Relaxed structures from a DFT study of a C dangling bond (backed by three Si) near the interface of SiO2 on 4H-SiC(1-100)

They can include metastable forms and reference structures, such as a clean host or a free molecule. Learned potentials proposed many of the starting structures, and made any amorphous part.

A periodic cell (C80H3O69Si112, net moment 1 μB), relaxed in HSE06:
264
Lattice="12.3112 0 0 0 10.0772 0 -0.1149 0.7693 25.09" pbc="T T T"
Si 7.629 5.168 0.198
Si 4.532 5.28 0.186
C 7.77 7.073 0.21
C 4.614 7.194 0.166
H 3.042 10.028 0.188
Si 1.484 5.294 0.329
C 1.496 7.184 0.254
Si 10.753 5.146 0.369
C 10.747 7.037 0.38
Si 3.032 2.786 1.132
C 9.156 4.542 1.143
C 6.08 4.577 1.063
Si 3.063 7.762 1.142
Si 6.172 7.771 1.066
Si 12.3 2.649 1.173
Si 6.102 2.692 1.151
Si 9.19 2.697 1.242
C -0.006 4.536 1.189
C 3.04 4.679 1.196
Si 9.22 7.757 1.212
Si 12.286 7.76 1.196
C 3.049 9.63 1.211
C 12.24 9.638 1.211
C 6.174 9.655 1.176
C 9.198 9.653 1.198
Si 4.599 0.203 2.033
C 1.535 2.087 2.041
C 4.556 2.102 2.012
Si 1.505 0.194 2.054
Si 7.67 0.19 2.103
Si 10.729 0.186 2.11
C 7.638 2.086 2.079
C 10.748 2.08 2.084
Si 6.115 5.218 2.882
Si 9.184 5.212 2.926
C 3.059 7.139 2.928
C 6.154 7.117 2.862
Si 12.287 5.201 2.958
Si 3.05 5.252 2.958
C 9.213 7.108 2.96
C 12.29 7.101 2.954
Si 1.518 2.707 3.822
Si 4.575 2.71 3.802
Si 7.656 2.706 3.836
Si 10.746 2.704 3.842
C 1.516 4.596 3.849
C 4.59 4.601 3.811
C 7.648 4.594 3.809
C 10.731 4.591 3.824
Si 1.518 7.747 3.832
Si 7.668 7.735 3.82
Si 10.752 7.732 3.845
Si 4.609 7.753 3.79
C 1.504 9.635 3.831
C 4.6 9.641 3.812
C 7.673 9.623 3.857
C 10.74 9.62 3.864
Si 3.052 0.184 4.703
Si 6.128 0.187 4.713
Si 9.208 0.182 4.74
Si 12.284 0.185 4.728
C 3.049 2.08 4.702
C 6.115 2.08 4.693
C 9.204 2.079 4.722
C 12.286 2.082 4.714
Si 1.508 5.226 5.621
Si 4.591 5.228 5.586
Si 7.661 5.226 5.59
Si 10.739 5.225 5.601
C 1.514 7.12 5.613
C 4.601 7.124 5.576
C 7.67 7.118 5.595
C 10.749 7.115 5.616
Si 3.045 2.705 6.47
Si 6.124 2.704 6.458
Si 9.21 2.705 6.493
Si 12.277 2.707 6.485
C 3.054 4.596 6.496
C 6.121 4.592 6.465
C 9.206 4.595 6.484
C 12.269 4.596 6.5
Si -0.029 7.742 6.506
Si 3.061 7.742 6.484
Si 6.135 7.745 6.475
Si 9.209 7.743 6.494
C -0.029 9.63 6.501
C 3.048 9.631 6.481
C 6.133 9.632 6.482
C 9.215 9.632 6.508
C 4.589 2.077 7.324
C 7.663 2.079 7.348
C 1.5 2.079 7.353
C 10.751 2.088 7.396
Si 1.508 10.262 7.375
Si 4.59 10.26 7.353
Si 7.672 10.264 7.371
Si 10.752 10.266 7.398
Si 6.122 5.226 8.231
C 6.145 7.117 8.243
Si 3.054 5.223 8.28
Si 9.209 5.228 8.262
Si 12.261 5.226 8.282
C -0.038 7.118 8.29
C 3.063 7.117 8.269
C 9.212 7.121 8.268
Si 1.492 2.698 9.118
Si 4.593 2.705 9.075
Si 7.659 2.709 9.112
C 1.49 4.588 9.146
C 7.655 4.596 9.092
Si 4.623 7.732 9.14
Si 7.675 7.748 9.148
C 4.597 9.615 9.118
C 7.682 9.633 9.142
Si 10.752 2.712 9.185
C 4.608 4.594 9.163
C 10.727 4.604 9.211
Si 1.514 7.742 9.151
Si 10.731 7.748 9.185
C 1.502 9.628 9.154
C 10.758 9.638 9.177
C 3.054 2.045 9.905
C 6.109 2.07 9.95
C 9.188 2.081 10.007
Si 3.061 10.226 10.004
Si 6.129 10.264 9.987
Si 9.216 10.275 10.045
C -0.007 2.097 10.096
Si -0.021 10.269 10.086
Si 7.645 5.235 10.837
Si 1.483 5.235 10.912
C 1.52 7.123 10.927
C 4.666 7.113 10.924
C 7.679 7.132 10.931
Si 4.648 5.219 10.973
Si 10.715 5.255 11.017
C 10.709 7.148 10.991
Si 3.039 2.698 11.601
Si 6.067 2.676 11.701
C 3.033 4.585 11.733
Si 9.193 2.694 11.78
C 6.205 4.548 11.845
C 9.115 4.568 11.78
Si 3.111 7.695 11.767
Si -0.028 7.754 11.805
Si 6.175 7.806 11.824
C 3.076 9.567 11.785
C 6.139 9.679 11.752
C 9.217 9.69 11.833
Si 0.008 2.763 11.915
C -0.046 4.651 11.924
Si 9.17 7.816 11.869
C -0.013 9.615 11.882
C 10.746 2.029 12.538
C 1.621 2.05 12.648
C 4.516 2.091 12.579
C 7.6 2.122 12.63
Si 4.593 10.279 12.64
Si 1.573 10.219 12.684
Si 7.647 10.333 12.663
Si 10.763 10.274 12.783
O 8.686 4.947 13.13
O 3.28 6.922 13.218
O 12.235 7.097 13.305
Si 2.986 5.333 13.437
Si 7.148 4.448 13.508
O 6.385 7.507 13.452
O 8.969 7.57 13.501
Si 0.078 5.503 13.615
O 2.126 2.524 13.926
O 7.304 2.837 13.863
H 4.633 9.829 14.045
Si 3.765 2.779 14.112
O 1.563 5.245 14.181
O 1.74 9.718 14.214
O 7.605 9.729 14.177
O 3.999 4.403 14.309
Si 7.654 8.103 14.327
O 10.822 9.864 14.366
O 6.628 5.12 14.844
O 11.391 5.092 14.81
O 4.196 2.09 15.48
O 2.789 7.745 15.746
Si 1.764 9.007 15.661
O 7.652 7.834 15.92
O 0.235 8.544 15.949
Si 11.186 9.432 15.892
Si 11.341 4.681 16.372
Si 6.107 5.165 16.369
O 11.021 3.101 16.468
O 5.075 6.414 16.455
O 9.954 8.689 16.593
O 2.29 10.102 16.745
O 11.512 0.623 16.815
Si 3.988 7.53 16.83
Si 4.202 2.842 16.913
O 5.487 3.792 16.952
O 2.958 3.854 17.106
O 0.456 4.928 17.139
O 10.135 5.453 17.1
O 4.628 9.027 17.084
O 7.431 5.272 17.236
Si 8.507 8.361 17.232
Si 11.698 2.042 17.48
O 0.937 2.426 17.721
Si 3.599 10.152 17.711
Si 1.535 3.926 17.844
O 4.192 1.57 17.92
Si 8.797 5.536 18.003
O 7.783 9.643 17.967
O 3.262 7.114 18.221
O 8.672 7.145 18.326
O 11.039 2.151 18.942
O 8.867 4.374 19.149
O 3.2 9.605 19.183
O 1.806 4.333 19.381
Si 8.013 10.211 19.504
Si 3.338 8.029 19.557
O 9.581 9.798 19.644
O 7.883 1.794 19.786
O 4.812 7.782 20.157
Si 8.547 3.261 20.316
O 11.698 8.184 20.368
Si 11.274 2.181 20.541
O 2.083 7.637 20.465
O 7.003 9.324 20.47
Si 10.668 9.392 20.763
Si 1.205 4.353 20.879
O 0.188 3.106 21.027
O 11.521 0.665 21.063
O 9.895 2.813 21.095
O 0.403 5.758 21.058
Si 0.618 7.365 21.076
Si 6.104 8.08 21.074
O 6.928 6.691 21.256
O 7.774 4.194 21.436
O 2.431 4.157 21.955
O 9.68 8.979 21.965
Si 7.793 5.656 22.171
O 9.232 6.433 22.362
O 5.485 8.361 22.534
O 0.635 7.904 22.586
Si 9.374 7.893 23.084
O 2.939 8.982 23.141
Si 2.741 4.514 23.503
Si 4.477 8.938 23.629
O 7.313 5.474 23.723
Si 1.41 8.797 23.663
O 0.765 10.305 23.706
O 4.09 5.423 23.768
O 4.972 10.499 23.76
O 7.651 0.902 23.883
O 10.495 0.87 23.917
O 1.458 5.425 23.922
O 8.004 8.24 23.928
H 10.689 5.5 24.048
O 10.647 8.114 24.066
Si 11.983 1.038 24.586
Si 6.177 1.12 24.575
Si 9.073 1.208 24.624
O 2.859 3.269 24.577
O -0.091 2.654 24.786
O 5.965 2.727 24.765
O 9.084 2.828 24.833

A periodic cell (C80H3O69Si112, charge -1), relaxed in HSE06:
264
Lattice="12.3112 0 0 0 10.0772 0 -0.1149 0.7693 25.09" pbc="T T T"
Si 7.63 5.167 0.2
Si 4.532 5.279 0.187
C 7.771 7.072 0.211
C 4.614 7.193 0.166
H 3.041 10.028 0.187
Si 1.484 5.294 0.331
C 1.496 7.184 0.254
Si 10.753 5.145 0.372
C 10.748 7.037 0.381
Si 3.032 2.785 1.132
C 9.156 4.541 1.142
C 6.08 4.577 1.061
Si 3.063 7.762 1.145
Si 6.173 7.77 1.069
Si 12.3 2.648 1.174
Si 6.103 2.691 1.152
Si 9.19 2.696 1.243
C -0.006 4.535 1.188
C 3.04 4.679 1.195
Si 9.22 7.756 1.215
Si 12.286 7.76 1.2
C 3.049 9.63 1.21
C 12.24 9.638 1.211
C 6.174 9.654 1.176
C 9.198 9.652 1.198
Si 4.598 0.203 2.036
C 1.535 2.087 2.038
C 4.556 2.102 2.008
Si 1.506 0.194 2.057
Si 7.67 0.19 2.107
Si 10.729 0.186 2.114
C 7.638 2.086 2.078
C 10.748 2.081 2.083
Si 6.115 5.218 2.885
Si 9.184 5.212 2.929
C 3.059 7.139 2.928
C 6.155 7.117 2.862
Si 12.287 5.201 2.962
Si 3.05 5.251 2.96
C 9.213 7.108 2.96
C 12.29 7.101 2.953
Si 1.518 2.707 3.824
Si 4.575 2.71 3.803
Si 7.656 2.706 3.839
Si 10.746 2.704 3.845
C 1.516 4.597 3.848
C 4.59 4.601 3.809
C 7.647 4.595 3.808
C 10.731 4.591 3.823
Si 1.517 7.747 3.836
Si 7.669 7.736 3.824
Si 4.609 7.753 3.793
C 1.504 9.635 3.83
C 4.6 9.641 3.81
Si 10.752 7.732 3.85
C 7.673 9.624 3.856
C 10.74 9.621 3.863
Si 3.052 0.185 4.707
Si 6.128 0.188 4.717
Si 9.208 0.183 4.746
Si 12.284 0.185 4.734
C 3.05 2.081 4.696
C 6.114 2.081 4.689
C 9.204 2.08 4.719
C 12.286 2.082 4.711
Si 1.507 5.226 5.625
Si 4.591 5.228 5.589
Si 7.661 5.226 5.595
Si 10.738 5.225 5.606
C 1.513 7.121 5.612
C 4.601 7.124 5.574
C 7.67 7.118 5.594
C 10.748 7.116 5.615
Si 3.045 2.705 6.47
Si 6.125 2.704 6.46
Si 9.211 2.705 6.499
Si 12.277 2.706 6.49
C 3.055 4.597 6.492
C 6.121 4.593 6.463
C 9.205 4.596 6.483
C 12.269 4.597 6.498
Si -0.03 7.743 6.513
Si 3.06 7.742 6.488
Si 6.135 7.746 6.479
Si 9.21 7.745 6.501
C -0.03 9.631 6.501
C 3.048 9.631 6.478
C 6.133 9.633 6.481
C 9.215 9.632 6.508
C 1.504 2.08 7.342
C 4.589 2.078 7.32
C 7.66 2.081 7.343
C 10.751 2.09 7.394
Si 1.508 10.264 7.38
Si 4.59 10.26 7.357
Si 7.673 10.266 7.377
Si 10.752 10.269 7.409
Si 6.123 5.225 8.236
C 6.144 7.117 8.241
Si 3.052 5.223 8.284
Si 9.211 5.228 8.27
Si 12.258 5.225 8.288
C 3.062 7.118 8.267
C 9.212 7.122 8.269
C 12.272 7.119 8.289
Si 1.486 2.696 9.117
Si 4.593 2.703 9.077
Si 7.668 2.707 9.119
C 1.491 4.588 9.139
C 7.654 4.596 9.088
Si 4.622 7.732 9.142
C 4.596 9.615 9.116
C 7.682 9.635 9.14
Si 10.753 2.708 9.201
C 4.607 4.593 9.159
C 10.727 4.605 9.21
Si 1.512 7.744 9.156
Si 7.676 7.751 9.155
Si 10.73 7.753 9.194
C 1.5 9.629 9.151
C 10.757 9.641 9.18
C 3.054 2.045 9.897
C 6.108 2.069 9.943
C 9.181 2.09 10.008
Si 3.057 10.226 10.004
Si 6.131 10.265 9.988
C 0.007 2.104 10.083
Si -0.024 10.285 10.098
Si 9.217 10.291 10.058
Si 7.654 5.227 10.841
Si 1.47 5.227 10.914
C 1.516 7.12 10.924
C 4.664 7.11 10.923
C 7.68 7.13 10.931
Si 4.647 5.216 10.974
Si 10.714 5.252 11.025
C 10.708 7.15 10.992
Si 3.023 2.693 11.598
Si 6.074 2.672 11.698
C 3.03 4.582 11.727
C 6.137 9.678 11.75
Si 9.263 2.665 11.829
C 6.203 4.546 11.839
C 9.118 4.556 11.777
Si 3.105 7.692 11.764
Si -0.032 7.766 11.809
Si 6.176 7.806 11.822
C 3.074 9.564 11.783
C 9.213 9.693 11.834
C -0.049 4.643 11.918
Si 9.173 7.83 11.871
C -0.015 9.62 11.882
Si 12.246 2.727 11.955
C 1.609 2.047 12.639
C 4.513 2.091 12.568
C 7.604 2.123 12.619
C 10.74 2.059 12.64
Si 4.591 10.28 12.632
Si 1.562 10.222 12.677
Si 7.654 10.339 12.659
Si 10.761 10.36 12.785
O 8.681 4.955 13.124
O 3.274 6.915 13.215
O 12.245 7.092 13.302
Si 2.977 5.324 13.43
Si 7.154 4.439 13.498
O 6.378 7.508 13.452
O 8.962 7.564 13.5
Si 0.072 5.494 13.601
O 2.128 2.515 13.925
O 7.296 2.833 13.86
H 4.63 9.831 14.038
Si 3.761 2.774 14.099
O 1.557 5.234 14.178
O 1.742 9.713 14.211
O 7.595 9.731 14.176
O 3.994 4.399 14.307
Si 7.653 8.108 14.318
O 10.821 9.778 14.342
O 6.625 5.118 14.834
O 11.392 5.122 14.82
O 4.2 2.09 15.473
O 2.796 7.746 15.746
Si 1.764 9.007 15.654
O 7.657 7.838 15.917
Si 11.185 9.421 15.866
O 0.244 8.541 15.972
Si 11.341 4.695 16.369
Si 6.112 5.162 16.355
O 11.007 3.121 16.488
O 5.083 6.413 16.457
O 9.967 8.689 16.62
O 2.299 10.101 16.741
O 11.508 0.631 16.778
Si 3.994 7.53 16.823
Si 4.205 2.842 16.901
O 5.488 3.795 16.953
O 2.96 3.851 17.106
O 0.458 4.933 17.144
O 10.144 5.472 17.115
O 4.637 9.025 17.087
O 7.436 5.265 17.227
Si 8.511 8.363 17.225
Si 11.693 2.038 17.459
O 0.932 2.425 17.713
Si 3.606 10.154 17.701
Si 1.533 3.923 17.834
O 4.199 1.572 17.914
Si 8.796 5.542 17.996
O 7.783 9.644 17.968
O 3.27 7.114 18.219
O 8.655 7.148 18.329
O 11.045 2.126 18.933
O 8.862 4.378 19.147
O 3.21 9.61 19.179
O 1.81 4.326 19.376
Si 3.342 8.034 19.548
Si 8.012 10.212 19.499
O 9.58 9.801 19.65
O 7.88 1.796 19.786
O 4.812 7.782 20.161
Si 8.548 3.263 20.308
O 11.699 8.184 20.37
Si 11.276 2.176 20.529
O 2.085 7.644 20.46
O 7.004 9.326 20.474
Si 10.669 9.393 20.764
Si 1.207 4.35 20.87
O 0.187 3.105 21.02
O 11.522 0.664 21.068
O 9.899 2.814 21.084
O 0.41 5.759 21.053
Si 0.623 7.366 21.072
Si 6.105 8.081 21.074
O 6.928 6.691 21.258
O 7.778 4.193 21.437
O 2.429 4.155 21.954
O 9.683 8.978 21.967
Si 7.796 5.655 22.17
O 9.235 6.432 22.361
O 5.486 8.36 22.535
O 0.641 7.903 22.583
Si 9.377 7.891 23.085
O 2.94 8.984 23.143
Si 2.739 4.516 23.502
Si 4.478 8.938 23.632
O 7.316 5.474 23.722
Si 1.41 8.796 23.665
O 0.764 10.303 23.706
O 4.088 5.425 23.766
O 4.974 10.499 23.759
O 7.652 0.901 23.884
O 10.495 0.869 23.918
O 1.456 5.426 23.921
O 8.006 8.238 23.928
H 10.689 5.502 24.05
O 10.65 8.112 24.067
Si 11.983 1.037 24.588
Si 6.179 1.119 24.577
Si 9.073 1.208 24.627
O 2.858 3.27 24.574
O -0.091 2.653 24.785
O 5.966 2.726 24.762
O 9.084 2.827 24.832

A periodic cell (C80H3O69Si112, charge +1), relaxed in HSE06:
264
Lattice="12.3112 0 0 0 10.0772 0 -0.1149 0.7693 25.09" pbc="T T T"
Si 7.625 5.166 0.194
Si 4.529 5.278 0.183
C 7.767 7.071 0.209
C 4.61 7.191 0.165
H 3.038 10.026 0.188
Si 1.481 5.292 0.326
C 1.493 7.181 0.253
Si 10.75 5.143 0.365
C 10.744 7.035 0.378
Si 3.028 2.784 1.13
C 9.153 4.539 1.142
C 6.076 4.575 1.064
Si 3.06 7.759 1.137
Si 6.168 7.769 1.061
Si 12.297 2.647 1.172
Si 6.097 2.691 1.152
Si 9.187 2.695 1.241
C 12.302 4.533 1.188
C 3.037 4.676 1.197
Si 9.216 7.754 1.209
Si 12.283 7.757 1.192
C 3.046 9.628 1.211
C 12.237 9.636 1.211
C 6.17 9.653 1.176
C 9.194 9.65 1.198
Si 4.595 0.201 2.03
C 1.531 2.085 2.043
C 4.55 2.1 2.017
Si 1.501 0.192 2.05
Si 7.667 0.187 2.099
Si 10.725 0.183 2.106
C 7.634 2.083 2.081
C 10.745 2.078 2.086
Si 6.111 5.215 2.879
Si 9.181 5.209 2.921
C 3.056 7.136 2.928
C 6.15 7.114 2.863
Si 3.046 5.249 2.954
Si 12.284 5.198 2.954
C 9.21 7.104 2.96
C 12.287 7.098 2.953
Si 1.513 2.704 3.82
Si 4.569 2.708 3.803
Si 7.651 2.704 3.833
Si 10.742 2.701 3.84
C 4.585 4.598 3.814
C 7.644 4.591 3.809
C 10.728 4.587 3.825
Si 1.515 7.744 3.826
Si 4.605 7.75 3.785
Si 7.665 7.732 3.814
Si 10.75 7.728 3.84
C 1.501 9.632 3.831
C 4.595 9.638 3.814
C 1.512 4.593 3.851
C 7.669 9.62 3.857
C 10.737 9.617 3.864
Si 3.047 0.18 4.701
Si 6.123 0.183 4.708
Si 9.204 0.177 4.734
Si 12.281 0.18 4.723
C 3.039 2.076 4.713
C 6.11 2.077 4.695
C 9.2 2.075 4.723
C 12.283 2.078 4.719
Si 1.504 5.224 5.617
Si 4.587 5.225 5.582
Si 7.657 5.223 5.584
Si 10.736 5.222 5.596
C 1.512 7.117 5.614
C 4.597 7.12 5.577
C 7.667 7.114 5.595
C 10.747 7.111 5.616
Si 3.041 2.705 6.477
Si 6.116 2.702 6.452
Si 9.204 2.702 6.486
Si 12.271 2.705 6.483
C 3.05 4.592 6.502
C 6.117 4.588 6.467
C 9.203 4.59 6.485
C 12.267 4.592 6.504
Si -0.031 7.736 6.5
Si 3.058 7.738 6.48
Si 6.132 7.741 6.47
Si 9.207 7.738 6.487
C 3.044 9.628 6.484
C 6.128 9.628 6.482
C 9.212 9.627 6.507
C 12.28 9.625 6.502
C 4.584 2.074 7.332
C 7.657 2.073 7.346
C 1.481 2.073 7.381
C 10.747 2.082 7.397
Si 1.504 10.253 7.374
Si 4.587 10.255 7.351
Si 7.667 10.257 7.363
Si 10.75 10.258 7.389
Si 6.119 5.224 8.227
C 6.143 7.113 8.243
Si 3.057 5.22 8.279
Si 9.205 5.224 8.256
Si 12.26 5.222 8.278
C -0.036 7.112 8.292
C 3.062 7.113 8.272
C 9.211 7.114 8.268
Si 1.503 2.707 9.137
Si 4.59 2.704 9.076
Si 7.636 2.709 9.097
C 7.652 4.592 9.093
Si 1.517 7.737 9.149
Si 4.624 7.728 9.139
Si 7.674 7.741 9.142
C 4.596 9.613 9.12
C 7.677 9.626 9.138
Si 10.733 2.715 9.169
C 1.486 4.584 9.159
C 4.608 4.591 9.169
C 10.726 4.599 9.216
Si 10.731 7.737 9.178
C 1.502 9.626 9.156
C 10.756 9.627 9.173
C 3.05 2.042 9.921
C 6.104 2.066 9.956
C 9.177 2.066 9.981
Si 3.064 10.22 10.006
Si 6.128 10.258 9.987
Si 9.211 10.253 10.027
C 12.245 2.068 10.146
Si -0.025 10.235 10.081
Si 7.646 5.238 10.833
Si 1.505 5.245 10.916
C 1.534 7.124 10.929
C 4.675 7.112 10.927
C 7.684 7.13 10.929
Si 4.657 5.22 10.975
Si 10.724 5.258 11.012
C 10.719 7.145 10.992
Si 3.068 2.702 11.614
Si 6.079 2.676 11.703
Si 9.17 2.719 11.723
C 3.046 4.587 11.743
C 9.125 4.578 11.777
Si -0.013 7.738 11.803
Si 3.125 7.696 11.773
Si 6.183 7.803 11.827
C 3.087 9.569 11.788
C 6.149 9.678 11.755
C 9.222 9.679 11.821
C 6.219 4.545 11.852
C -0.029 4.676 11.935
Si 9.173 7.8 11.868
C 0.008 9.598 11.872
Si 0.09 2.824 11.954
C 10.8 2.011 12.348
C 4.539 2.09 12.591
C 7.628 2.115 12.641
Si 4.606 10.275 12.649
C 1.652 2.049 12.673
Si 1.591 10.213 12.69
Si 10.778 10.219 12.734
Si 7.657 10.32 12.665
O 8.703 4.936 13.13
O 3.291 6.926 13.224
O 12.245 7.108 13.313
Si 3.004 5.338 13.449
Si 7.159 4.451 13.52
O 6.396 7.498 13.45
O 8.979 7.57 13.501
Si 0.095 5.521 13.637
O 2.154 2.519 13.943
O 7.332 2.831 13.858
Si 3.795 2.782 14.131
H 4.643 9.825 14.053
O 1.579 5.244 14.188
O 1.754 9.721 14.214
O 7.619 9.722 14.175
O 4.022 4.407 14.309
Si 7.659 8.095 14.335
O 10.832 9.985 14.341
O 11.397 5.084 14.806
O 6.646 5.105 14.862
O 4.229 2.094 15.492
Si 1.754 9.012 15.667
O 2.765 7.741 15.754
O 7.64 7.829 15.923
O 0.209 8.567 15.903
Si 11.175 9.475 15.873
Si 11.34 4.685 16.379
Si 6.104 5.176 16.388
O 5.061 6.417 16.43
O 11.023 3.103 16.461
O 9.924 8.726 16.522
O 2.274 10.106 16.748
O 11.512 0.637 16.818
Si 3.976 7.53 16.832
Si 4.206 2.846 16.932
O 5.488 3.802 16.971
O 2.955 3.854 17.094
O 0.456 4.934 17.137
O 10.123 5.457 17.081
O 4.611 9.031 17.073
Si 8.505 8.378 17.225
O 7.418 5.309 17.262
Si 11.696 2.054 17.491
O 0.935 2.435 17.723
Si 3.586 10.152 17.717
Si 1.537 3.934 17.847
O 4.18 1.57 17.928
Si 8.8 5.553 18.009
O 7.784 9.657 17.958
O 3.263 7.107 18.224
O 8.705 7.168 18.314
O 11.031 2.161 18.944
O 8.876 4.387 19.147
O 3.189 9.598 19.183
O 1.811 4.342 19.38
Si 8.013 10.221 19.502
Si 3.335 8.024 19.562
O 9.581 9.799 19.637
O 7.887 1.804 19.779
O 4.813 7.786 20.154
Si 8.548 3.27 20.315
O 11.696 8.186 20.365
Si 11.271 2.185 20.547
O 2.08 7.63 20.468
O 7.002 9.332 20.462
Si 10.664 9.393 20.761
Si 1.205 4.354 20.879
O 0.192 3.105 21.021
O 11.515 0.668 21.062
O 9.894 2.823 21.099
O 0.397 5.756 21.056
Si 0.612 7.363 21.076
Si 6.105 8.087 21.071
O 6.931 6.699 21.252
O 7.769 4.201 21.43
O 2.431 4.156 21.953
O 9.675 8.981 21.962
Si 7.79 5.66 22.169
O 9.231 6.433 22.366
O 5.486 8.366 22.531
O 0.628 7.901 22.586
Si 9.371 7.895 23.082
O 2.935 8.977 23.139
Si 2.739 4.51 23.501
Si 4.473 8.938 23.625
O 7.307 5.475 23.721
Si 1.406 8.795 23.659
O 0.764 10.303 23.707
O 4.088 5.419 23.769
O 4.964 10.499 23.763
O 7.646 0.901 23.884
O 10.492 0.869 23.917
O 1.455 5.419 23.923
O 8.002 8.242 23.93
H 10.687 5.494 24.046
O 10.644 8.115 24.066
Si 11.98 1.036 24.582
Si 6.172 1.119 24.572
Si 9.069 1.206 24.621
O 2.856 3.266 24.578
O -0.094 2.651 24.788
O 5.958 2.725 24.768
O 9.081 2.825 24.834
